Relaxed structures from a DFT study of O on N's site at the I1 stacking fault on (0001) in InN (P63mc)

They can include metastable forms and reference structures, such as a clean host or a free molecule. Learned potentials proposed many of the starting structures, and made any amorphous part.

A guest at one site (In108N107O, charge +1), relaxed in r2SCAN:
216
Lattice="10.6427 -6.1446 0 0 12.2892 0 -1.7738 1.0241 25.7689" pbc="T T T"
N 5.321 -3.073 2.164
N 8.869 -3.073 2.165
N 0 0 2.166
N 3.547 0 2.166
N 7.095 -0.001 2.165
N 1.773 3.072 2.166
N 5.32 3.072 2.166
N 8.869 3.072 2.164
N 0 6.143 2.165
N 3.547 6.144 2.166
N 7.095 6.144 2.165
N 1.774 9.216 2.165
In 7.095 -4.097 2.852
In 1.774 -1.025 2.853
In 5.321 -1.025 2.852
In 8.869 -1.025 2.853
In 0 2.048 2.855
In 3.547 2.048 2.855
In 7.095 2.048 2.852
In 1.774 5.119 2.855
In 5.321 5.12 2.853
In 8.869 5.12 2.852
In 0 8.192 2.852
In 3.547 8.192 2.852
N 7.095 -4.097 5.025
N 1.774 -1.024 5.026
N 5.321 -1.024 5.025
N 8.869 -1.025 5.026
N 0.001 2.048 5.029
N 3.546 2.048 5.029
N 7.095 2.048 5.025
N 1.774 5.119 5.029
N 5.321 5.12 5.026
N 8.869 5.12 5.025
N 0 8.192 5.025
N 3.548 8.192 5.025
In 5.321 -3.073 5.708
In 8.868 -3.073 5.71
In 3.548 -0.001 5.71
In 7.095 0 5.708
In 1.774 3.072 5.715
In 5.322 3.072 5.71
In 8.869 3.072 5.708
In -0.001 6.145 5.71
In 3.548 6.144 5.71
In 7.095 6.144 5.708
In 1.774 9.216 5.708
In 0 12.288 5.71
N 5.321 -3.073 7.882
N 8.868 -3.074 7.887
N 3.548 -0.001 7.887
N 7.095 -0.001 7.882
N 1.774 3.072 7.898
N 5.322 3.071 7.887
N 8.869 3.072 7.882
N 0 6.145 7.887
N 3.547 6.145 7.887
N 7.095 6.144 7.882
N 1.774 9.217 7.882
N -0.001 12.289 7.887
In 5.324 -1.026 8.565
In 8.867 -1.024 8.565
In -0.005 2.045 8.563
In 3.552 2.045 8.563
In 7.097 2.046 8.565
In 1.774 5.126 8.564
In 5.323 5.121 8.565
In 8.866 5.119 8.565
In 0 8.195 8.565
In 3.547 8.195 8.565
In 7.093 8.191 8.565
In 1.774 11.263 8.565
N 1.774 -1.025 10.74
N 5.322 -1.024 10.74
N 8.868 -1.024 10.74
N 7.095 2.047 10.74
N 5.322 5.12 10.74
N 8.868 5.12 10.74
N 0.001 8.193 10.74
N 3.547 8.193 10.74
N 7.095 8.191 10.74
N 0 2.048 10.756
N 3.547 2.048 10.756
N 1.774 5.119 10.756
In 5.321 -3.073 11.427
In 8.86 -3.069 11.425
In 3.548 -0.01 11.425
In 7.094 0 11.43
In 1.774 3.072 11.354
In 5.33 3.075 11.424
In 8.869 3.072 11.427
In -0.008 6.149 11.425
In 3.555 6.149 11.425
In 7.095 6.144 11.43
In 1.774 9.216 11.43
In -0.001 12.279 11.424
N 5.321 -3.073 13.606
N 8.88 -3.08 13.604
N -0.001 0.013 13.604
N 3.548 0.013 13.604
N 7.099 -0.003 13.608
O 1.773 3.072 13.612
N 5.309 3.064 13.604
N 8.869 3.072 13.606
N 0.012 6.138 13.604
N 3.535 6.137 13.604
N 7.09 6.141 13.608
N 1.773 9.222 13.608
In 7.092 -2.05 14.311
In 1.773 0.957 14.332
In 5.33 1.018 14.316
In 8.868 1.027 14.311
In -0.057 4.129 14.332
In 3.604 4.129 14.333
In 7.098 4.094 14.311
In 1.773 7.179 14.316
In 5.321 7.171 14.311
In 8.859 7.163 14.316
In -0.003 10.238 14.311
In 3.55 10.238 14.311
N 7.098 -2.051 16.475
N 3.547 -2.045 16.475
N 1.773 1.034 16.471
N 5.322 1.023 16.478
N 8.872 1.021 16.475
N 0.009 4.09 16.471
N 3.538 4.09 16.471
N 7.091 4.094 16.475
N 1.773 7.17 16.478
N 5.317 7.166 16.475
N 8.867 7.167 16.478
N 0 10.244 16.475
In 5.321 -3.073 17.177
In 8.865 -3.078 17.182
In 3.553 -0.001 17.182
In 7.098 -0.003 17.178
In 1.773 3.072 17.195
In 5.324 3.067 17.182
In 8.868 3.072 17.177
In 0.002 6.149 17.182
In 3.545 6.149 17.182
In 7.092 6.142 17.178
In 1.773 9.22 17.178
In -0.006 12.288 17.182
N 5.321 -3.073 19.34
N 8.871 -3.072 19.342
N 0.002 0.001 19.342
N 3.545 0.001 19.342
N 7.095 -0.001 19.342
N 1.773 3.072 19.348
N 5.319 3.072 19.342
N 8.869 3.072 19.34
N 0 6.142 19.342
N 3.547 6.142 19.342
N 7.095 6.144 19.342
N 1.773 9.216 19.342
In 7.094 -2.049 20.042
In 1.773 1.022 20.049
In 5.321 1.023 20.043
In 8.868 1.024 20.042
In -0.002 4.096 20.049
In 3.548 4.096 20.049
In 7.095 4.096 20.042
In 1.773 7.169 20.043
In 5.321 7.168 20.042
In 8.868 7.168 20.043
In -0.001 10.24 20.042
In 3.547 10.24 20.042
N 8.869 -5.121 22.207
N 3.547 -2.049 22.207
N 7.095 -2.049 22.206
N 1.773 1.024 22.211
N 5.321 1.023 22.207
N 8.869 1.023 22.206
N 0 4.096 22.211
N 3.547 4.096 22.211
N 7.094 4.095 22.207
N 1.773 7.168 22.207
N 5.321 7.168 22.207
N -0.001 10.241 22.207
In 5.321 -3.073 22.903
In 8.868 -3.073 22.905
In 3.548 -0.001 22.905
In 7.095 -0.001 22.903
In 1.773 3.072 22.908
In 5.322 3.071 22.905
In 8.869 3.072 22.903
In 0 6.145 22.905
In 3.547 6.145 22.905
In 7.094 6.144 22.903
In 1.773 9.217 22.903
In -0.001 12.288 22.905
N 5.321 -3.073 25.071
N 8.869 -3.073 25.072
N 0 0 25.072
N 3.547 0 25.072
N 7.095 -0.001 25.071
N 1.773 3.072 25.074
N 5.321 3.072 25.072
N 8.869 3.071 25.071
N 0 6.144 25.072
N 3.547 6.144 25.072
N 7.095 6.144 25.071
N 1.774 9.216 25.071
In 3.547 -2.049 25.763
In 7.095 -2.049 25.764
In -1.774 1.024 25.765
In 1.773 1.023 25.765
In 5.322 1.023 25.764
In -0.001 4.096 25.765
In 3.547 4.096 25.765
In 7.095 4.096 25.763
In -1.774 7.168 25.764
In 1.773 7.168 25.765
In 5.321 7.168 25.764
In 0 10.24 25.764

A guest at one site (In108N107O, charge +1), relaxed in r2SCAN:
216
Lattice="10.6427 -6.1446 0 0 12.2892 0 -1.7738 1.0241 25.7689" pbc="T T T"
N 5.321 -3.072 2.163
N 8.869 -3.073 2.163
N 0 0 2.165
N 3.547 0.001 2.169
N 7.094 0 2.165
N 1.775 3.071 2.168
N 5.319 3.071 2.169
N 8.868 3.071 2.163
N 0 6.144 2.163
N 3.547 6.144 2.165
N 7.094 6.144 2.163
N 1.773 9.217 2.163
In 7.095 -4.097 2.847
In 1.773 -1.025 2.85
In 5.321 -1.025 2.85
In 8.869 -1.025 2.846
In -0.001 2.048 2.85
In 7.095 2.048 2.85
In 1.773 5.12 2.85
In 5.321 5.12 2.85
In 8.868 5.12 2.846
In 0 8.192 2.847
In 3.547 8.193 2.846
In 3.547 2.048 2.857
N 7.095 -4.097 5.021
N 1.774 -1.025 5.027
N 5.32 -1.025 5.027
N 8.869 -1.025 5.02
N 0 2.048 5.027
N 3.547 2.048 5.04
N 7.095 2.048 5.027
N 1.773 5.119 5.027
N 5.322 5.119 5.027
N 8.868 5.12 5.021
N 0 8.192 5.021
N 3.547 8.193 5.02
In 8.866 -3.072 5.704
In 3.547 -0.006 5.706
In 7.097 -0.002 5.703
In 1.768 3.075 5.706
In 5.326 3.075 5.706
In 8.871 3.073 5.704
In -0.002 6.145 5.704
In 3.547 6.147 5.703
In 7.097 6.145 5.704
In 1.773 9.214 5.704
In 5.321 9.214 5.704
In -0.003 12.287 5.703
N 5.321 -3.072 7.879
N 8.869 -3.073 7.879
N 3.547 -0.001 7.901
N 7.098 -0.003 7.878
N 1.773 3.072 7.901
N 5.321 3.072 7.901
N 8.868 3.071 7.879
N 0 6.144 7.879
N 3.547 6.148 7.878
N 7.094 6.144 7.879
N 1.773 9.217 7.879
N -0.004 12.286 7.878
In 3.547 2.048 8.493
In 7.095 -4.097 8.563
In 5.332 -1.029 8.561
In 8.872 -1.027 8.566
In -0.01 2.041 8.561
In 7.105 2.041 8.561
In 1.775 5.132 8.561
In 5.32 5.132 8.561
In 8.865 5.118 8.566
In 0 8.192 8.563
In 3.547 8.196 8.566
In 1.763 11.26 8.561
N 7.095 -4.097 10.735
N 1.77 -1.01 10.734
N 5.324 -1.01 10.734
N 8.875 -1.028 10.738
N 0.011 2.038 10.734
O 3.547 2.048 10.737
N 7.084 2.038 10.734
N 1.788 5.116 10.734
N 5.307 5.116 10.734
N 8.862 5.116 10.738
N 0 8.192 10.735
N 3.547 8.2 10.738
In 5.325 -3.074 11.437
In 8.866 -3.075 11.437
In 7.107 -0.007 11.445
In 8.871 3.069 11.437
In 0.001 6.148 11.437
In 7.094 6.148 11.437
In 3.547 6.158 11.445
In 1.77 9.215 11.437
In -0.012 12.282 11.445
In 3.547 -0.067 11.453
In 1.716 3.105 11.453
In 5.379 3.105 11.453
N 5.322 -3.067 13.607
N 8.873 -3.076 13.607
N 3.547 0.014 13.597
N 7.098 -0.002 13.612
N 1.786 3.065 13.597
N 5.309 3.065 13.597
N 8.864 3.069 13.607
N 0.005 6.142 13.607
N 3.547 6.148 13.612
N 7.089 6.142 13.607
N 1.773 9.223 13.607
N -0.004 12.287 13.612
In 7.099 -2.051 14.318
In 3.547 -2.049 14.318
In 1.766 1.019 14.32
In 5.328 1.02 14.32
In 8.873 1.021 14.318
In -0.001 4.096 14.318
In 3.547 4.105 14.32
In 7.095 4.096 14.318
In 1.773 7.174 14.318
In 5.321 7.173 14.318
In 8.864 7.166 14.318
In -0.005 10.238 14.318
N 3.547 -2.044 16.477
N 7.096 -2.049 16.48
N 1.773 1.024 16.478
N 5.32 1.024 16.479
N 8.869 1.023 16.48
N 0.003 4.094 16.477
N 3.547 4.096 16.478
N 7.091 4.094 16.477
N 1.773 7.17 16.48
N 5.32 7.17 16.48
N 8.867 7.167 16.48
N -0.002 10.24 16.48
In 5.321 -3.071 17.18
In 8.869 -3.074 17.18
In 3.547 0.001 17.184
In 7.096 -0.001 17.18
In 1.775 3.071 17.183
In 5.319 3.071 17.184
In 8.867 3.071 17.18
In 0.001 6.144 17.18
In 3.547 6.146 17.18
In 7.093 6.144 17.18
In 1.773 9.218 17.18
In -0.002 12.288 17.18
N 5.32 -3.072 19.345
N 8.869 -3.072 19.345
N 0 0 19.345
N 3.547 0.001 19.346
N 7.094 0 19.345
N 1.774 3.072 19.346
N 5.32 3.072 19.346
N 8.868 3.072 19.345
N 0 6.144 19.345
N 3.547 6.144 19.345
N 7.094 6.144 19.345
N 1.774 9.217 19.345
In 8.868 -5.121 20.041
In 3.547 -2.048 20.043
In 7.095 -2.048 20.041
In 1.773 1.024 20.044
In 5.321 1.024 20.044
In 8.868 1.024 20.041
In -0.001 4.096 20.043
In 3.547 4.097 20.044
In 7.094 4.096 20.043
In 1.773 7.169 20.041
In 5.32 7.169 20.041
In -0.001 10.241 20.041
N 8.868 -5.121 22.209
N 3.547 -2.048 22.21
N 7.095 -2.049 22.209
N 1.773 1.024 22.21
N 5.32 1.024 22.211
N 8.868 1.024 22.209
N 0 4.096 22.21
N 3.546 4.096 22.21
N 7.094 4.096 22.21
N 1.773 7.168 22.209
N 5.32 7.168 22.209
N -0.001 10.241 22.209
In 5.321 -3.072 22.901
In 8.869 -3.073 22.902
In -0.001 0 22.902
In 3.547 0 22.903
In 7.095 0 22.902
In 1.773 3.072 22.904
In 5.32 3.072 22.903
In 8.868 3.072 22.901
In 0 6.144 22.902
In 3.547 6.144 22.902
In 7.094 6.145 22.902
In 1.773 9.217 22.902
N 5.321 -3.073 25.072
N 8.869 -3.072 25.073
N 0 0 25.073
N 3.546 0.001 25.073
N 7.094 0 25.072
N 1.773 3.072 25.074
N 5.32 3.072 25.073
N 8.868 3.072 25.072
N 0 6.143 25.073
N 3.547 6.144 25.073
N 7.095 6.145 25.072
N 1.773 9.216 25.072
In 3.547 -2.048 25.76
In 7.095 -2.049 25.76
In -1.774 1.024 25.761
In 1.773 1.025 25.763
In 5.32 1.024 25.761
In 0 4.096 25.763
In 3.546 4.096 25.763
In 7.094 4.096 25.76
In -1.774 7.168 25.76
In 1.773 7.168 25.761
In 5.32 7.168 25.76
In -0.001 10.241 25.76

A guest at one site (In108N107O, charge +1), relaxed in r2SCAN:
216
Lattice="10.6427 -6.1446 0 0 12.2892 0 -1.7738 1.0241 25.7689" pbc="T T T"
In 5.322 -3.074 -0.002
In 0 0 -0.003
In 3.548 0 0
In 7.096 0 -0.002
In 1.773 3.072 -0.003
In 5.322 3.072 -0.002
In 1.774 9.216 -0.002
N 5.322 -3.073 2.165
N 8.869 -3.073 2.163
N 0 -0.001 2.164
N 3.548 -0.001 2.166
N 7.096 -0.001 2.165
N 1.774 3.071 2.164
N 5.322 3.071 2.164
N 8.869 3.072 2.163
N 0 6.144 2.163
N 3.548 6.144 2.163
N 7.096 6.144 2.163
N 1.774 9.216 2.164
In 7.096 -4.097 2.856
In 1.774 -1.025 2.857
In 5.322 -1.025 2.857
In 8.87 -1.025 2.856
In 0 2.047 2.857
In 3.548 2.048 2.857
In 7.096 2.048 2.857
In 1.774 5.12 2.856
In 5.322 5.12 2.856
In 8.869 5.12 2.856
In 0 8.192 2.856
In 3.548 8.192 2.856
N 7.096 -4.097 5.026
N 1.774 -1.025 5.027
N 5.321 -1.025 5.026
N 8.87 -1.025 5.026
N 0.001 2.047 5.027
N 3.548 2.047 5.027
N 7.096 2.047 5.026
N 1.774 5.119 5.026
N 5.322 5.119 5.026
N 8.87 5.12 5.026
N 0.001 8.192 5.026
N 3.548 8.192 5.026
In 5.322 -3.073 5.713
In 8.87 -3.074 5.715
In 0.001 -0.001 5.716
In 3.548 -0.001 5.716
In 7.095 -0.001 5.713
In 1.774 3.071 5.716
In 5.321 3.071 5.714
In 8.869 3.072 5.714
In 0.001 6.143 5.714
In 3.548 6.143 5.714
In 7.096 6.143 5.713
In 1.774 9.216 5.714
N 5.322 -3.073 7.886
N 8.871 -3.074 7.887
N 0.001 -0.001 7.889
N 3.547 -0.001 7.889
N 7.095 -0.002 7.886
N 1.774 3.071 7.889
N 5.32 3.07 7.887
N 8.869 3.072 7.886
N 0.001 6.143 7.886
N 3.547 6.143 7.886
N 7.096 6.143 7.886
N 1.774 9.217 7.887
In 7.096 -4.098 8.569
In 1.774 -1.025 8.574
In 5.322 -1.025 8.571
In 8.87 -1.025 8.569
In 0.001 2.047 8.574
In 3.548 2.047 8.574
In 7.096 2.047 8.569
In 1.774 5.119 8.572
In 5.322 5.12 8.569
In 8.87 5.119 8.572
In 0 8.192 8.569
In 3.548 8.192 8.569
N 7.095 -4.097 10.742
N 5.321 -1.024 10.748
N 8.869 -1.024 10.742
N 7.096 2.048 10.742
N 1.774 5.119 10.748
N 5.322 5.12 10.742
N 8.871 5.121 10.748
N 0 8.192 10.743
N 3.548 8.192 10.742
N 1.774 -1.023 10.753
N 0.002 2.047 10.753
N 3.547 2.047 10.752
In 8.866 -3.071 11.428
In 3.551 -0.002 11.431
In 7.097 0 11.429
In 1.774 3.075 11.431
In 5.325 3.074 11.428
In 8.869 3.07 11.429
In -0.001 6.145 11.429
In 3.55 6.145 11.429
In 7.094 6.145 11.429
In 1.774 9.212 11.428
In 5.322 9.214 11.429
In -0.002 12.287 11.431
N 5.321 -3.072 13.611
N 8.865 -3.07 13.609
N 0.001 0 13.634
N 3.547 0 13.633
N 7.095 0.001 13.611
N 1.774 3.071 13.634
N 5.326 3.074 13.609
N 8.871 3.072 13.611
N 0 6.143 13.611
N 3.548 6.143 13.611
N 7.096 6.145 13.611
N 1.774 9.212 13.61
In 1.774 1.024 14.236
In 8.86 -5.113 14.3
In 7.091 -2.046 14.304
In 5.331 1.031 14.3
In 8.869 1.024 14.301
In -0.011 4.1 14.3
In 3.559 4.1 14.3
In 7.099 4.098 14.303
In 1.774 7.164 14.304
In 5.322 7.168 14.301
In 0.002 10.229 14.3
In 3.546 10.229 14.3
N 8.88 -5.111 16.472
N 7.089 -2.045 16.475
O 1.774 1.024 16.479
N 5.311 1.034 16.472
N 8.869 1.024 16.473
N -0.003 4.082 16.472
N 3.551 4.082 16.472
N 7.101 4.1 16.475
N 1.774 7.162 16.475
N 5.322 7.169 16.473
N 0.014 10.246 16.472
N 3.534 10.246 16.472
In 8.858 -3.066 17.18
In 3.606 -0.034 17.191
In 7.098 0.002 17.172
In 1.774 3.14 17.191
In 5.333 3.079 17.18
In 8.87 3.069 17.172
In -0.003 6.146 17.172
In 3.551 6.146 17.172
In 7.093 6.147 17.172
In 1.774 9.204 17.18
In 5.321 9.213 17.172
In -0.058 12.256 17.191
N 5.318 -3.07 19.336
N 8.867 -3.071 19.341
N 0.009 0.006 19.33
N 3.539 0.006 19.33
N 7.092 0.002 19.336
N 1.774 3.062 19.33
N 5.324 3.074 19.341
N 8.873 3.075 19.336
N 0 6.141 19.336
N 3.548 6.141 19.336
N 7.099 6.147 19.336
N 1.774 9.215 19.341
In 8.866 -5.116 20.043
In 7.091 -2.046 20.04
In 5.324 1.029 20.043
In 8.869 1.024 20.038
In -0.005 4.097 20.043
In 3.553 4.097 20.043
In 7.099 4.099 20.04
In 1.774 7.164 20.04
In 5.322 7.169 20.038
In 0.003 10.236 20.043
In 3.545 10.236 20.043
In 1.774 1.024 20.054
N 8.871 -5.121 22.203
N 3.547 -2.046 22.203
N 7.095 -2.048 22.203
N 1.774 1.024 22.208
N 5.319 1.023 22.203
N 8.869 1.024 22.202
N 0.002 4.095 22.203
N 3.546 4.095 22.203
N 7.096 4.096 22.203
N 1.774 7.168 22.203
N 5.322 7.169 22.202
N 0.001 10.243 22.203
In 5.322 -3.073 22.903
In 8.869 -3.072 22.904
In -0.001 -0.001 22.91
In 3.549 -0.001 22.91
In 7.096 0 22.903
In 1.774 3.074 22.91
In 5.322 3.073 22.904
In 8.869 3.072 22.903
In 0 6.145 22.903
In 3.548 6.145 22.903
In 7.095 6.145 22.903
In 1.774 9.216 22.904
N 5.321 -3.072 25.068
N 8.869 -3.073 25.068
N 0.001 0 25.072
N 3.548 0 25.072
N 7.095 0 25.068
N 1.774 3.072 25.072
N 5.322 3.072 25.068
N 8.87 3.072 25.068
N 0 6.144 25.068
N 3.548 6.144 25.068
N 7.096 6.145 25.068
N 1.774 9.217 25.068
In 7.095 -2.048 25.765
In 7.096 4.096 25.765
In -1.773 7.168 25.765
In 1.774 7.168 25.765
In 5.322 7.168 25.765

A guest at one site (In108N107O, charge +1), relaxed in r2SCAN:
216
Lattice="10.6427 -6.1446 0 0 12.2892 0 -1.7738 1.0241 25.7689" pbc="T T T"
N 5.321 -3.072 2.159
N 8.869 -3.073 2.165
N 0 0.001 2.165
N 3.548 0.001 2.165
N 7.095 0 2.159
N 1.774 3.072 2.179
N 5.321 3.071 2.165
N 8.869 3.072 2.159
N 0.001 6.145 2.165
N 3.547 6.145 2.165
N 7.095 6.145 2.159
N 1.774 9.216 2.159
In 5.324 -1.025 2.842
In 8.867 -1.023 2.842
In -0.005 2.045 2.844
In 3.553 2.045 2.844
In 7.098 2.047 2.842
In 1.774 5.126 2.844
In 5.324 5.122 2.842
In 8.867 5.119 2.842
In 0 8.195 2.842
In 3.548 8.195 2.842
In 7.093 8.192 2.842
In 1.774 11.263 2.842
N 7.096 -4.096 5.018
N 5.321 -1.024 5.018
N 8.866 -1.022 5.017
N 0 2.048 5.04
N 3.548 2.048 5.04
N 7.095 2.048 5.017
N 1.774 5.121 5.04
N 5.325 5.122 5.016
N 8.869 5.121 5.017
N 0 8.193 5.018
N 3.548 8.192 5.018
N 1.774 11.261 5.016
In 1.774 3.072 5.631
In 5.322 -3.072 5.701
In 8.86 -3.065 5.7
In 3.547 -0.012 5.7
In 7.092 0.002 5.704
In 5.331 3.079 5.7
In 8.869 3.072 5.701
In -0.011 6.149 5.7
In 3.558 6.149 5.7
In 7.098 6.146 5.704
In 1.774 9.213 5.704
In 0.001 12.277 5.7
N 5.322 -3.072 7.874
N 8.88 -3.063 7.873
N 0.014 0.005 7.873
N 3.534 0.005 7.873
N 7.089 0.003 7.876
O 1.774 3.072 7.876
N 5.31 3.082 7.873
N 8.869 3.072 7.874
N -0.002 6.13 7.873
N 3.55 6.13 7.873
N 7.101 6.148 7.876
N 1.774 9.21 7.876
In 7.093 -4.094 8.573
In 5.321 -1.027 8.573
In 8.858 -1.017 8.58
In -0.058 2.015 8.591
In 3.605 2.015 8.591
In 7.098 2.05 8.573
In 5.333 5.127 8.58
In 8.87 5.117 8.573
In 1.774 5.187 8.591
In -0.003 8.194 8.573
In 3.551 8.194 8.573
In 1.774 11.252 8.58
N 7.099 -4.094 10.737
N 5.318 -1.022 10.737
N 8.867 -1.023 10.742
N 0.01 2.054 10.73
N 3.538 2.054 10.73
N 7.092 2.05 10.737
N 1.774 5.11 10.73
N 5.324 5.122 10.742
N 8.873 5.123 10.737
N 0 8.189 10.737
N 3.548 8.188 10.737
N 1.774 11.263 10.742
In 5.321 -3.072 11.441
In 8.866 -3.068 11.446
In 3.545 -0.005 11.447
In 7.091 0.002 11.444
In 5.324 3.077 11.447
In 8.869 3.072 11.441
In -0.005 6.145 11.446
In 3.553 6.145 11.447
In 7.099 6.147 11.444
In 1.774 9.212 11.444
In 0.003 12.284 11.446
In 1.774 3.072 11.457
N 5.321 -3.072 13.61
N 8.871 -3.074 13.612
N 0 0.003 13.612
N 3.547 0.003 13.612
N 7.095 0 13.612
N 1.774 3.072 13.617
N 5.319 3.071 13.612
N 8.869 3.072 13.61
N 0.002 6.143 13.612
N 3.545 6.143 13.612
N 7.095 6.144 13.612
N 1.774 9.217 13.612
In 3.548 -2.048 14.318
In 7.095 -2.049 14.317
In 1.774 1.023 14.323
In 5.323 1.023 14.32
In 8.869 1.024 14.317
In -0.001 4.097 14.323
In 3.549 4.097 14.323
In 7.095 4.096 14.318
In 1.774 7.17 14.32
In 5.321 7.169 14.317
In 8.867 7.168 14.32
In -0.001 10.241 14.317
N 8.868 -5.121 16.484
N 3.547 -2.048 16.482
N 7.095 -2.049 16.482
N 1.773 1.024 16.486
N 5.321 1.024 16.484
N 8.869 1.024 16.482
N 0 4.096 16.485
N 3.547 4.096 16.486
N 7.094 4.096 16.482
N 1.773 7.169 16.484
N 5.32 7.168 16.482
N -0.001 10.241 16.482
In 5.321 -3.072 17.179
In 8.868 -3.073 17.181
In -0.001 0 17.181
In 3.548 0 17.181
In 7.096 -0.001 17.18
In 1.773 3.072 17.183
In 5.322 3.072 17.181
In 8.869 3.072 17.179
In 0 6.145 17.181
In 3.547 6.145 17.181
In 7.094 6.144 17.18
In 1.774 9.217 17.18
N 5.322 -3.072 19.347
N 8.869 -3.072 19.348
N 0 0 19.348
N 3.547 0 19.348
N 7.095 0 19.347
N 1.773 3.072 19.349
N 5.321 3.072 19.348
N 8.869 3.072 19.347
N 0 6.144 19.348
N 3.547 6.144 19.348
N 7.095 6.145 19.347
N 1.774 9.217 19.347
In 8.868 -5.12 20.041
In 3.547 -2.049 20.04
In 7.095 -2.048 20.041
In 1.773 1.024 20.041
In 5.322 1.024 20.04
In 8.869 1.024 20.041
In -0.001 4.096 20.042
In 3.547 4.096 20.041
In 7.095 4.096 20.04
In 1.773 7.168 20.041
In 5.321 7.169 20.04
In 0 10.241 20.04
N 8.869 -5.12 22.211
N 3.547 -2.049 22.21
N 7.096 -2.049 22.211
N 1.773 1.025 22.211
N 5.322 1.024 22.21
N 8.869 1.023 22.211
N 0 4.096 22.212
N 3.546 4.096 22.211
N 7.095 4.096 22.21
N 1.773 7.168 22.211
N 5.321 7.168 22.21
N 0 10.241 22.21
In 5.322 -3.072 22.898
In 8.869 -3.072 22.901
In 0 0 22.899
In 3.547 0 22.898
In 7.095 0 22.899
In 1.773 3.073 22.901
In 5.321 3.072 22.898
In 8.869 3.072 22.898
In 0 6.144 22.901
In 3.547 6.144 22.899
In 7.095 6.145 22.898
In 1.774 9.216 22.898
N 5.322 -3.072 25.071
N 8.87 -3.071 25.076
N 0 0 25.072
N 3.547 0 25.07
N 7.096 0 25.073
N 1.772 3.073 25.076
N 5.321 3.073 25.07
N 8.869 3.071 25.071
N 0 6.143 25.076
N 3.547 6.144 25.072
N 7.096 6.145 25.071
N 1.774 9.216 25.071
In 8.869 -5.121 25.757
In 3.548 -2.048 25.754
In 7.095 -2.048 25.757
In 1.774 1.024 25.757
In 5.321 1.024 25.754
In 0 4.096 25.764
In 3.548 4.096 25.757
In 7.095 4.096 25.754
In -1.774 7.169 25.757
In 1.774 7.169 25.757
In 5.322 7.169 25.754
In 0 10.24 25.754
